Relaxed structures from a DFT study of H on Se's site in free-standing monolayer GaSe

They can include metastable forms and reference structures, such as a clean host or a free molecule. Learned potentials proposed many of the starting structures, and made any amorphous part.

A slab (Ga72HSe71, charge -1), relaxed in HSE06:
144
Lattice="22.6561 0 0 -11.328 19.6207 0 0 0 21" pbc="T T F"
Se 0.001 2.107 8.066
Se -1.858 5.471 8.111
Se 1.86 5.471 8.111
Se -3.764 8.727 8.136
Se 3.766 8.727 8.135
Se 0.001 8.762 8.129
Se -5.652 11.982 8.13
Se -1.887 12.025 8.135
Se 1.89 12.025 8.135
Se 5.655 11.982 8.129
Se 9.434 11.953 8.13
Se 13.224 11.953 8.13
Se -7.54 15.235 8.123
Se 7.542 15.235 8.123
Se 11.329 15.217 8.112
Se -3.778 15.283 8.148
Se 3.78 15.284 8.148
Se -9.439 18.487 8.102
Se 9.441 18.487 8.103
Se 3.729 2.178 8.153
Se 7.518 2.19 8.197
Se 11.329 2.19 8.2
Se 15.14 2.191 8.198
Se 18.929 2.178 8.153
Se 5.639 5.432 8.165
Se 9.431 5.431 8.181
Se 13.227 5.431 8.181
Se 17.019 5.432 8.166
Se 7.541 8.692 8.151
Se 11.329 8.685 8.156
Se 15.117 8.692 8.152
Se 0.001 15.294 8.152
Se -5.679 18.542 8.153
Se 5.681 18.542 8.153
Se -1.894 18.555 8.166
Se 1.896 18.556 8.166
Ga 7.528 0.002 9.324
Ga 11.329 0.004 9.331
Ga 15.13 0.002 9.324
Ga -1.81 3.27 9.318
Ga 1.812 3.269 9.318
Ga 5.587 3.252 9.335
Ga 9.417 3.258 9.345
Ga 13.241 3.258 9.346
Ga 17.071 3.252 9.336
Ga -3.731 6.534 9.287
Ga 3.733 6.534 9.286
Ga 7.524 6.515 9.316
Ga 11.329 6.513 9.324
Ga 15.134 6.515 9.317
Ga 0.001 6.572 9.291
Ga -5.65 9.803 9.289
Ga -1.884 9.838 9.283
Ga 1.887 9.838 9.282
Ga 5.652 9.803 9.288
Ga 9.433 9.78 9.295
Ga 13.225 9.78 9.296
Ga 11.329 13.047 9.273
Ga -3.781 13.099 9.289
Ga 0.001 13.109 9.292
Ga 3.783 13.099 9.288
Ga 7.549 13.061 9.278
Ga 15.109 13.061 9.278
Ga 9.443 16.324 9.263
Ga 13.216 16.324 9.262
Ga -5.681 16.362 9.294
Ga -1.893 16.373 9.307
Ga 1.895 16.374 9.307
Ga 5.683 16.362 9.294
Ga -7.598 19.614 9.297
Ga 7.6 19.615 9.297
Ga 11.329 19.572 9.296
Ga -3.726 6.553 11.743
Ga 3.727 6.553 11.742
Ga -5.651 9.81 11.744
Ga 5.653 9.81 11.743
Ga -1.892 9.863 11.738
Ga 1.894 9.863 11.738
Ga 11.329 13.035 11.728
Ga -3.787 13.112 11.745
Ga 0.001 13.12 11.748
Ga 3.79 13.112 11.745
Ga 7.548 13.056 11.733
Ga 15.111 13.056 11.733
Ga 9.44 16.293 11.717
Ga 13.219 16.293 11.716
Ga 3.671 0.024 11.755
Ga 7.506 0.011 11.778
Ga 11.329 0.008 11.786
Ga 15.152 0.011 11.779
Ga 18.987 0.024 11.755
Ga 5.45 3.248 11.793
Ga 17.207 3.249 11.793
Ga 9.387 3.256 11.802
Ga 13.271 3.256 11.802
Ga -1.308 3.388 11.759
Ga 1.308 3.386 11.759
Ga 7.512 6.507 11.772
Ga 11.329 6.509 11.78
Ga 15.146 6.507 11.773
Ga 0.001 6.648 11.762
Ga 9.431 9.776 11.751
Ga 13.227 9.776 11.751
Ga -5.696 16.377 11.751
Ga -1.898 16.381 11.764
Ga 1.9 16.381 11.764
Ga 5.698 16.377 11.752
Ga 11.33 19.524 11.764
H 0.005 1.272 12.523
Se 3.439 2.215 12.839
Se 19.219 2.215 12.84
Se 7.44 2.191 12.916
Se 11.329 2.186 12.932
Se 15.218 2.191 12.917
Se 5.599 5.447 12.914
Se 9.419 5.444 12.933
Se 13.239 5.444 12.934
Se 17.059 5.447 12.915
Se -1.85 5.544 12.92
Se 1.853 5.543 12.92
Se -3.762 8.748 12.891
Se 3.764 8.748 12.89
Se 7.532 8.703 12.902
Se 11.329 8.7 12.909
Se 15.126 8.704 12.903
Se 0.001 8.824 12.903
Se -5.658 11.989 12.896
Se -1.894 12.041 12.897
Se 1.897 12.041 12.896
Se 5.661 11.989 12.895
Se 9.435 11.959 12.887
Se 13.223 11.959 12.887
Se -7.552 15.219 12.888
Se 7.554 15.22 12.889
Se 11.329 15.201 12.871
Se -3.795 15.291 12.9
Se 0.001 15.295 12.907
Se 3.797 15.291 12.9
Se -9.442 18.413 12.9
Se 9.445 18.415 12.9
Se -5.726 18.558 12.902
Se -1.908 18.553 12.926
Se 1.91 18.553 12.926
Se 5.728 18.558 12.902

A slab (Ga72HSe71, charge +1), relaxed in rev-vdW-DF2:
144
Lattice="22.7553 0 0 -11.3777 19.7067 0 0 0 21" pbc="T T F"
Se 0.002 2.188 7.992
Se 3.823 2.167 8.088
Se 18.915 2.186 8.104
Se -1.917 5.517 8.102
Se 1.897 5.473 8.122
Se 0.003 8.766 8.149
Se -9.448 18.597 8.091
Se -5.653 18.591 8.127
Se 5.684 18.605 8.149
Se 9.482 18.612 8.12
Se 7.598 2.183 8.155
Se 11.378 2.189 8.174
Se 15.154 2.192 8.165
Se 5.691 5.476 8.158
Se 9.476 5.477 8.177
Se 13.257 5.48 8.177
Se 17.038 5.49 8.154
Se 3.795 8.749 8.181
Se -3.802 8.771 8.165
Se 7.582 8.76 8.186
Se 11.368 8.764 8.186
Se 15.157 8.77 8.177
Se -5.688 12.043 8.174
Se -1.888 12.037 8.173
Se 1.906 12.038 8.177
Se 5.695 12.039 8.194
Se 9.479 12.045 8.186
Se 13.269 12.047 8.178
Se -7.573 15.319 8.154
Se -3.773 15.313 8.164
Se 0.015 15.319 8.175
Se 3.802 15.321 8.176
Se 7.595 15.331 8.183
Se 11.377 15.325 8.159
Se -1.874 18.602 8.163
Se 1.905 18.607 8.173
Ga -1.882 3.276 9.111
Ga 0.028 0.011 9.205
Ga 1.902 3.252 9.202
Ga 5.696 3.277 9.31
Ga 17.037 3.302 9.319
Ga 0.001 6.576 9.297
Ga 3.791 6.553 9.338
Ga 18.933 6.585 9.319
Ga -1.893 9.852 9.345
Ga -9.471 16.419 9.311
Ga -5.67 16.41 9.33
Ga -1.882 16.414 9.35
Ga 9.495 16.434 9.338
Ga -7.549 19.686 9.283
Ga -3.773 19.696 9.33
Ga 3.796 19.705 9.345
Ga 7.581 19.7 9.297
Ga 9.482 3.285 9.351
Ga 13.261 3.292 9.355
Ga 7.582 6.569 9.357
Ga 11.364 6.576 9.364
Ga 15.142 6.585 9.353
Ga 5.688 9.848 9.37
Ga 1.899 9.852 9.352
Ga 9.475 9.857 9.37
Ga 13.261 9.862 9.364
Ga 17.054 9.861 9.355
Ga -7.585 13.138 9.352
Ga -3.785 13.131 9.353
Ga 0.01 13.131 9.357
Ga 3.797 13.135 9.366
Ga 7.59 13.141 9.371
Ga 11.375 13.14 9.357
Ga 1.907 16.417 9.357
Ga 5.691 16.421 9.352
Ga 0.01 19.704 9.353
Ga 20.555 3.46 11.561
Ga 0.132 0.102 11.661
Ga 1.878 3.118 11.66
Ga -7.533 19.677 11.743
Ga 15.187 -0.001 11.803
Ga 18.983 0.014 11.751
Ga 5.681 3.275 11.77
Ga 9.474 3.284 11.81
Ga 13.259 3.293 11.814
Ga 17.017 3.319 11.782
Ga -0.004 6.544 11.75
Ga 3.756 6.495 11.8
Ga 7.571 6.564 11.816
Ga 11.358 6.575 11.823
Ga 15.134 6.59 11.812
Ga 18.908 6.594 11.783
Ga -1.887 9.839 11.803
Ga 1.896 9.834 11.81
Ga 5.678 9.832 11.83
Ga 9.471 9.859 11.829
Ga 13.259 9.867 11.823
Ga 17.052 9.861 11.814
Ga -7.589 13.146 11.811
Ga -3.782 13.127 11.811
Ga 0.012 13.126 11.816
Ga 3.799 13.134 11.824
Ga 7.598 13.158 11.83
Ga 11.374 13.152 11.816
Ga -9.476 16.433 11.771
Ga -5.669 16.41 11.788
Ga -1.881 16.414 11.808
Ga 1.912 16.418 11.816
Ga 5.705 16.433 11.81
Ga 9.529 16.493 11.8
Ga -3.772 19.695 11.788
Ga 0.014 19.703 11.811
H 0.537 1.878 12.079
Se 3.754 2.153 12.927
Se 18.993 2.215 12.94
Se 1.803 5.292 12.906
Se -1.904 5.434 12.941
Se -9.469 18.664 12.924
Se 9.592 18.783 12.91
Se 7.562 2.178 12.969
Se 11.373 2.187 12.994
Se 15.177 2.194 12.987
Se 5.664 5.441 12.98
Se 9.464 5.468 12.998
Se 13.26 5.478 13.001
Se 17.046 5.486 12.983
Se 0 8.704 12.974
Se 3.763 8.693 12.986
Se 7.576 8.748 13.007
Se -3.792 8.75 12.987
Se 11.369 8.764 13.006
Se 15.16 8.769 13.001
Se -5.689 12.048 12.994
Se -1.887 12.022 12.991
Se 1.903 12.021 12.998
Se 5.694 12.04 13.002
Se 9.486 12.056 13.008
Se 13.271 12.061 12.998
Se -3.783 15.319 12.985
Se 0.014 15.32 12.993
Se 3.815 15.333 12.998
Se -7.586 15.353 12.971
Se 7.628 15.386 12.985
Se 11.394 15.366 12.98
Se -5.672 18.602 12.964
Se -1.885 18.607 12.985
Se 1.919 18.615 12.99
Se 5.736 18.639 12.975

A slab (Ga128HSe127, charge +1), relaxed in r2SCAN+rVV10:
256
Lattice="30.0046 0 0 -15.0023 25.9848 0 0 0 21" pbc="T T F"
Se 0.001 2.165 8.012
Se 3.779 2.145 8.111
Se 26.21 2.162 8.109
Se 1.876 5.408 8.141
Se -1.895 5.453 8.109
Se -13.095 24.888 8.111
Se -9.342 24.882 8.142
Se 13.132 24.904 8.14
Se 7.515 2.16 8.172
Se 11.257 2.164 8.195
Se 15 2.166 8.201
Se 18.743 2.166 8.194
Se 22.483 2.167 8.171
Se 5.629 5.414 8.181
Se 9.375 5.416 8.203
Se 13.12 5.417 8.209
Se 16.863 5.419 8.202
Se 20.606 5.422 8.184
Se 24.349 5.431 8.156
Se 3.751 8.648 8.206
Se -3.762 8.678 8.172
Se 0.002 8.671 8.163
Se 7.499 8.662 8.218
Se 11.244 8.666 8.222
Se 14.989 8.669 8.216
Se 18.736 8.672 8.203
Se 22.485 8.677 8.184
Se -5.632 11.918 8.194
Se -1.872 11.911 8.194
Se 1.883 11.906 8.205
Se 5.628 11.901 8.231
Se 9.373 11.911 8.234
Se 13.118 11.915 8.229
Se 16.865 11.918 8.216
Se 20.616 11.92 8.203
Se -7.502 15.159 8.202
Se -3.744 15.154 8.201
Se 0.011 15.152 8.21
Se 3.761 15.152 8.224
Se 7.507 15.155 8.238
Se 11.249 15.16 8.234
Se 14.995 15.162 8.222
Se 18.746 15.162 8.209
Se -9.373 18.401 8.195
Se -5.614 18.396 8.196
Se -1.862 18.398 8.205
Se 1.888 18.398 8.215
Se 5.636 18.4 8.224
Se 9.386 18.409 8.231
Se 13.126 18.407 8.218
Se 16.875 18.406 8.203
Se -11.24 21.644 8.172
Se -7.481 21.639 8.178
Se -3.733 21.644 8.193
Se 0.014 21.646 8.205
Se 3.761 21.647 8.21
Se 7.508 21.649 8.205
Se 11.264 21.661 8.206
Se 15.004 21.651 8.181
Se -5.603 24.892 8.177
Se -1.861 24.897 8.196
Se 1.882 24.898 8.201
Se 5.626 24.898 8.194
Se 9.369 24.896 8.163
Ga -1.863 3.241 9.113
Ga 0.031 0.015 9.208
Ga 1.877 3.213 9.207
Ga 22.502 -0.001 9.336
Ga 26.248 -0.003 9.287
Ga 5.636 3.239 9.312
Ga 20.609 3.258 9.344
Ga 24.349 3.266 9.3
Ga -0.001 6.503 9.287
Ga 3.748 6.475 9.34
Ga 22.471 6.515 9.335
Ga 26.224 6.513 9.3
Ga -1.876 9.746 9.336
Ga 24.361 9.756 9.344
Ga -13.114 22.732 9.312
Ga -9.355 22.724 9.324
Ga -5.61 22.727 9.344
Ga 13.144 22.75 9.34
Ga -11.215 25.964 9.28
Ga -7.479 25.973 9.324
Ga 15.009 -0.002 9.361
Ga 18.753 0 9.358
Ga 9.383 3.246 9.351
Ga 13.127 3.249 9.364
Ga 16.869 3.253 9.361
Ga 7.502 6.493 9.363
Ga 11.248 6.498 9.374
Ga 14.991 6.502 9.372
Ga 18.733 6.506 9.358
Ga 1.876 9.742 9.354
Ga 5.623 9.733 9.381
Ga 9.373 9.745 9.388
Ga 13.118 9.749 9.385
Ga 16.863 9.753 9.374
Ga 20.609 9.757 9.359
Ga -3.751 12.992 9.358
Ga 0.006 12.989 9.365
Ga 3.753 12.988 9.383
Ga 7.5 12.989 9.397
Ga 11.247 12.995 9.396
Ga 14.994 12.997 9.386
Ga 18.742 12.999 9.372
Ga 22.495 12.997 9.362
Ga -9.378 16.24 9.364
Ga -5.621 16.235 9.362
Ga -1.868 16.235 9.367
Ga 1.883 16.235 9.379
Ga 5.63 16.238 9.392
Ga 9.379 16.243 9.397
Ga 13.125 16.244 9.388
Ga 16.874 16.243 9.374
Ga -11.246 19.484 9.352
Ga -7.49 19.479 9.351
Ga -3.74 19.48 9.359
Ga 0.01 19.483 9.37
Ga 3.759 19.484 9.379
Ga 7.506 19.489 9.383
Ga 11.26 19.496 9.382
Ga 15.005 19.489 9.363
Ga -1.863 22.731 9.359
Ga 1.884 22.733 9.367
Ga 5.632 22.734 9.365
Ga 9.379 22.737 9.354
Ga -3.736 25.98 9.351
Ga 27.816 3.429 11.528
Ga 0.138 0.109 11.636
Ga 1.851 3.075 11.636
Ga 26.275 0.017 11.714
Ga 5.618 3.234 11.745
Ga 24.33 3.284 11.737
Ga -0.004 6.469 11.714
Ga 26.199 6.521 11.737
Ga -13.119 22.75 11.745
Ga -11.2 25.955 11.713
Ga 15.01 -0.001 11.793
Ga 18.761 0.003 11.79
Ga 22.519 0.004 11.768
Ga 9.371 3.242 11.783
Ga 13.123 3.247 11.796
Ga 16.872 3.252 11.794
Ga 20.615 3.26 11.776
Ga 3.711 6.411 11.774
Ga 7.489 6.483 11.796
Ga 11.242 6.493 11.806
Ga 14.991 6.499 11.804
Ga 18.735 6.505 11.791
Ga 22.468 6.517 11.768
Ga -1.871 9.729 11.768
Ga 1.869 9.719 11.785
Ga 5.607 9.706 11.814
Ga 9.367 9.738 11.821
Ga 13.118 9.746 11.818
Ga 24.362 9.75 11.777
Ga 16.865 9.751 11.807
Ga 20.612 9.756 11.791
Ga -3.749 12.984 11.79
Ga 0.004 12.978 11.797
Ga 3.747 12.978 11.815
Ga 7.495 12.982 11.83
Ga 11.247 12.995 11.828
Ga 14.996 12.999 11.818
Ga 18.744 13.001 11.804
Ga 22.497 12.995 11.794
Ga -9.378 16.244 11.797
Ga -5.621 16.234 11.794
Ga -1.869 16.231 11.799
Ga 1.881 16.232 11.811
Ga 5.629 16.238 11.824
Ga 9.382 16.251 11.83
Ga 13.127 16.252 11.821
Ga 16.875 16.25 11.807
Ga -11.249 19.496 11.784
Ga -7.492 19.482 11.783
Ga -3.742 19.481 11.792
Ga 0.009 19.483 11.802
Ga 3.76 19.487 11.811
Ga 7.512 19.499 11.815
Ga 11.275 19.524 11.814
Ga 15.007 19.506 11.796
Ga -9.357 22.726 11.756
Ga -5.613 22.729 11.776
Ga -1.865 22.733 11.791
Ga 1.886 22.736 11.799
Ga 5.64 22.74 11.797
Ga 9.395 22.755 11.785
Ga 13.181 22.814 11.774
Ga -7.482 25.973 11.756
Ga -3.74 25.98 11.783
H 0.526 1.862 12.068
Se 3.708 2.127 12.88
Se 7.476 2.15 12.922
Se 11.242 2.158 12.948
Se 18.76 2.17 12.949
Se 22.515 2.176 12.927
Se 26.283 2.194 12.884
Se 1.775 5.225 12.859
Se -1.886 5.374 12.884
Se 5.597 5.373 12.937
Se 20.621 5.419 12.943
Se 24.361 5.424 12.919
Se -3.753 8.646 12.927
Se -0.009 8.6 12.923
Se 3.709 8.579 12.944
Se 22.495 8.665 12.944
Se -5.627 11.901 12.949
Se -1.874 11.88 12.945
Se -9.375 18.418 12.949
Se -11.251 21.684 12.922
Se -7.495 21.652 12.935
Se -3.745 21.651 12.947
Se 11.302 21.732 12.944
Se 15.023 21.7 12.937
Se -9.362 24.894 12.915
Se -5.621 24.898 12.935
Se 5.652 24.916 12.945
Se 9.425 24.941 12.923
Se -13.115 24.958 12.88
Se 13.24 25.083 12.859
Se 15.002 2.164 12.955
Se 9.359 5.398 12.956
Se 13.118 5.408 12.963
Se 16.872 5.415 12.958
Se 7.485 8.636 12.973
Se 11.243 8.653 12.976
Se 14.997 8.661 12.971
Se 18.747 8.665 12.958
Se 1.868 11.874 12.961
Se 5.61 11.876 12.976
Se 9.371 11.901 12.988
Se 13.124 11.911 12.982
Se 16.875 11.915 12.971
Se 20.624 11.914 12.959
Se -3.747 15.144 12.955
Se 0.002 15.14 12.963
Se 3.751 15.144 12.977
Se -7.5 15.159 12.956
Se 7.503 15.156 12.986
Se 11.256 15.167 12.988
Se 15.005 15.17 12.976
Se 18.753 15.168 12.964
Se -5.621 18.401 12.951
Se -1.87 18.398 12.958
Se 1.883 18.402 12.968
Se 5.638 18.412 12.977
Se 9.398 18.437 12.976
Se 13.141 18.432 12.973
Se 16.882 18.428 12.957
Se 0.009 21.653 12.958
Se 3.767 21.661 12.963
Se 7.528 21.678 12.961
Se -1.869 24.9 12.951
Se 1.889 24.906 12.955

A slab (Ga72HSe71, net moment 1 μB), relaxed in r2SCAN+rVV10:
144
Lattice="22.5035 0 0 -11.2517 19.4886 0 0 0 21" pbc="T T F"
Se -0.029 2.111 8.023
Se 18.74 2.162 8.148
Se -1.872 5.458 8.138
Se -9.352 18.363 8.116
Se 9.373 18.373 8.129
Se 3.719 2.15 8.203
Se 7.474 2.166 8.224
Se 11.24 2.17 8.229
Se 15.002 2.172 8.209
Se 1.846 5.4 8.209
Se 5.599 5.402 8.22
Se 9.354 5.403 8.229
Se 13.112 5.407 8.214
Se 16.869 5.417 8.183
Se 3.736 8.643 8.226
Se 7.482 8.643 8.226
Se 11.235 8.645 8.215
Se -3.751 8.674 8.184
Se 0.003 8.684 8.188
Se 14.994 8.654 8.197
Se -5.621 11.905 8.184
Se -1.87 11.923 8.196
Se 1.882 11.92 8.206
Se 5.62 11.896 8.219
Se 9.363 11.887 8.206
Se 13.122 11.89 8.192
Se -7.487 15.134 8.172
Se 7.5 15.142 8.201
Se 11.248 15.128 8.174
Se -3.741 15.161 8.194
Se 0.009 15.169 8.205
Se 3.757 15.163 8.206
Se -5.616 18.399 8.179
Se -1.87 18.413 8.205
Se 1.881 18.415 8.207
Se 5.628 18.405 8.179
Ga -1.842 3.248 9.214
Ga 1.772 3.188 9.283
Ga 16.894 3.252 9.346
Ga -3.753 6.502 9.328
Ga 16.873 9.744 9.348
Ga -1.876 9.756 9.349
Ga 15.003 12.976 9.342
Ga -5.626 16.236 9.343
Ga 9.385 16.235 9.334
Ga 13.132 16.217 9.311
Ga -7.512 19.452 9.33
Ga 7.523 19.48 9.309
Ga 11.265 19.453 9.255
Ga 11.255 -0.001 9.375
Ga 15.016 0.002 9.36
Ga 5.583 3.236 9.378
Ga 9.353 3.239 9.389
Ga 13.126 3.245 9.379
Ga -0.016 6.522 9.352
Ga 3.72 6.472 9.383
Ga 7.473 6.479 9.387
Ga 11.236 6.483 9.38
Ga 14.996 6.491 9.358
Ga 5.61 9.731 9.384
Ga 9.361 9.728 9.376
Ga 13.118 9.731 9.361
Ga 1.87 9.757 9.368
Ga -3.752 12.996 9.351
Ga 0.005 13.003 9.363
Ga 3.754 13.001 9.372
Ga 7.498 12.982 9.37
Ga 11.246 12.972 9.35
Ga -1.871 16.247 9.362
Ga 1.885 16.25 9.367
Ga 5.636 16.249 9.356
Ga -3.756 19.481 9.364
Ga 18.831 0.039 11.736
Ga 1.475 3.153 11.715
Ga -1.647 3.392 11.66
Ga 13.14 16.197 11.743
Ga -11.119 19.486 11.691
Ga 11.263 0.003 11.806
Ga 15.043 0.013 11.791
Ga 5.503 3.23 11.807
Ga 9.336 3.237 11.821
Ga 13.149 3.245 11.812
Ga 16.972 3.26 11.777
Ga 3.688 6.443 11.814
Ga -3.761 6.518 11.759
Ga -0.014 6.549 11.788
Ga 7.462 6.472 11.82
Ga 11.235 6.481 11.812
Ga 15 6.488 11.79
Ga 5.605 9.729 11.816
Ga 9.359 9.728 11.808
Ga 13.119 9.731 11.793
Ga 16.872 9.748 11.779
Ga -1.878 9.766 11.782
Ga 1.873 9.766 11.799
Ga -3.754 13.002 11.783
Ga 0.007 13.009 11.794
Ga 3.762 13.014 11.803
Ga 7.508 12.999 11.802
Ga 11.246 12.973 11.781
Ga 15.004 12.974 11.773
Ga -5.63 16.245 11.776
Ga -1.87 16.252 11.794
Ga 1.894 16.258 11.799
Ga 5.658 16.273 11.788
Ga 9.417 16.275 11.768
Ga -7.523 19.472 11.762
Ga -3.761 19.485 11.795
H 0.43 1.547 12.245
Se 18.968 2.223 12.839
Se 3.526 2.163 12.861
Se 15.072 2.179 12.942
Se 1.775 5.336 12.929
Se 16.895 5.419 12.938
Se -1.883 5.464 12.933
Se -3.753 8.675 12.935
Se 15.004 8.656 12.945
Se -5.625 11.908 12.942
Se -1.877 11.928 12.945
Se 13.127 11.901 12.942
Se -7.496 15.137 12.927
Se 11.263 15.146 12.924
Se -3.754 15.168 12.941
Se 7.537 15.189 12.937
Se -9.356 18.338 12.918
Se -5.643 18.41 12.94
Se 5.701 18.452 12.928
Se 9.474 18.482 12.886
Se 7.423 2.158 12.955
Se 11.249 2.168 12.963
Se 5.572 5.387 12.977
Se 9.352 5.404 12.976
Se 13.128 5.412 12.964
Se 3.716 8.634 12.96
Se 7.481 8.645 12.973
Se -0.006 8.699 12.958
Se 11.244 8.652 12.963
Se 1.883 11.932 12.959
Se 5.627 11.913 12.962
Se 9.375 11.901 12.958
Se 0.011 15.175 12.953
Se 3.781 15.187 12.953
Se -1.875 18.415 12.958
Se 1.907 18.425 12.956

A slab (Ga72HSe71, net moment 1 μB), relaxed in rev-vdW-DF2:
144
Lattice="22.7553 0 0 -11.3777 19.7067 0 0 0 21" pbc="T T F"
Se -0.009 2.116 7.998
Se 18.961 2.18 8.128
Se -1.879 5.513 8.123
Se -7.568 15.301 8.135
Se 11.378 15.293 8.13
Se -9.46 18.566 8.08
Se -5.68 18.607 8.142
Se 5.692 18.61 8.142
Se 9.479 18.572 8.084
Se 3.774 2.173 8.16
Se 7.565 2.193 8.186
Se 11.374 2.195 8.194
Se 15.181 2.196 8.178
Se 1.872 5.48 8.162
Se 5.67 5.465 8.179
Se 9.469 5.463 8.19
Se 13.272 5.466 8.182
Se 17.072 5.473 8.159
Se 3.783 8.749 8.18
Se 7.574 8.74 8.18
Se 11.372 8.739 8.175
Se 15.173 8.746 8.165
Se -3.785 8.765 8.157
Se 0.005 8.784 8.155
Se -5.678 12.034 8.151
Se 5.685 12.03 8.171
Se 9.475 12.017 8.16
Se 13.277 12.019 8.152
Se -1.889 12.058 8.16
Se 1.903 12.057 8.166
Se -3.783 15.332 8.158
Se 0.008 15.341 8.167
Se 3.799 15.333 8.164
Se 7.582 15.307 8.152
Se -1.891 18.622 8.169
Se 1.903 18.623 8.17
Ga 1.808 3.237 9.246
Ga -1.838 3.268 9.198
Ga 15.187 0 9.344
Ga 17.092 3.284 9.34
Ga -3.785 6.571 9.325
Ga -0.004 6.602 9.345
Ga 15.175 6.561 9.348
Ga 13.274 9.837 9.343
Ga -5.685 9.85 9.337
Ga -1.893 9.87 9.337
Ga 1.896 9.87 9.347
Ga -3.791 13.144 9.336
Ga 3.799 13.147 9.347
Ga 7.586 13.124 9.341
Ga 11.378 13.114 9.326
Ga 15.175 13.12 9.325
Ga 0.006 13.152 9.344
Ga -5.689 16.42 9.325
Ga -1.892 16.431 9.344
Ga 1.906 16.433 9.347
Ga 5.701 16.427 9.333
Ga 9.489 16.408 9.304
Ga 13.281 16.396 9.292
Ga 11.388 19.642 9.27
Ga -7.601 19.668 9.311
Ga -3.799 19.701 9.347
Ga 7.613 19.683 9.297
Ga 11.382 0 9.358
Ga 5.653 3.274 9.357
Ga 9.465 3.276 9.371
Ga 13.282 3.279 9.366
Ga 3.772 6.555 9.355
Ga 7.567 6.554 9.364
Ga 11.372 6.555 9.362
Ga 5.681 9.844 9.356
Ga 9.475 9.835 9.352
Ga 1.516 3.28 11.723
Ga -1.616 3.409 11.681
Ga 13.282 16.385 11.75
Ga -11.298 19.699 11.733
Ga 7.567 0.001 11.804
Ga 11.386 0.004 11.815
Ga 15.21 0.01 11.802
Ga 19.04 0.023 11.751
Ga 5.564 3.272 11.814
Ga 9.445 3.275 11.83
Ga 13.304 3.28 11.825
Ga 17.176 3.289 11.798
Ga 3.752 6.544 11.814
Ga 7.557 6.549 11.822
Ga -3.786 6.584 11.783
Ga -0.004 6.643 11.807
Ga 11.371 6.553 11.82
Ga 15.181 6.558 11.807
Ga 5.679 9.847 11.815
Ga 9.473 9.836 11.81
Ga 13.274 9.838 11.801
Ga -5.686 9.855 11.795
Ga -1.897 9.885 11.796
Ga 1.9 9.885 11.805
Ga 7.593 13.137 11.799
Ga 11.378 13.115 11.783
Ga 15.175 13.121 11.783
Ga -3.796 13.155 11.794
Ga 0.007 13.161 11.803
Ga 3.807 13.161 11.805
Ga -5.699 16.434 11.785
Ga -1.894 16.438 11.803
Ga 1.914 16.442 11.806
Ga 5.721 16.45 11.792
Ga 9.512 16.433 11.765
Ga -7.628 19.698 11.768
H 0.254 1.532 12.294
Se 3.548 2.201 12.883
Se 19.201 2.236 12.868
Se 11.388 15.309 12.944
Se -9.475 18.549 12.945
Se 9.548 18.637 12.927
Se 7.506 2.187 12.982
Se 11.378 2.192 12.992
Se 15.248 2.198 12.977
Se -1.877 5.518 12.973
Se 1.825 5.454 12.975
Se 5.643 5.456 12.997
Se 9.464 5.466 13.002
Se 13.284 5.471 12.996
Se 17.098 5.474 12.977
Se 7.572 8.745 12.993
Se 11.376 8.748 12.988
Se -3.784 8.771 12.971
Se 0 8.815 12.991
Se 3.772 8.75 12.985
Se 15.18 8.751 12.979
Se -5.684 12.043 12.973
Se 5.693 12.048 12.983
Se 9.483 12.032 12.977
Se 13.278 12.032 12.968
Se -1.897 12.071 12.977
Se 1.908 12.073 12.984
Se -7.584 15.31 12.953
Se -3.8 15.346 12.97
Se 0.009 15.35 12.981
Se 7.615 15.342 12.959
Se 3.821 15.356 12.977
Se -5.72 18.627 12.964
Se -1.902 18.625 12.986
Se 1.924 18.631 12.985
Se 5.757 18.651 12.958
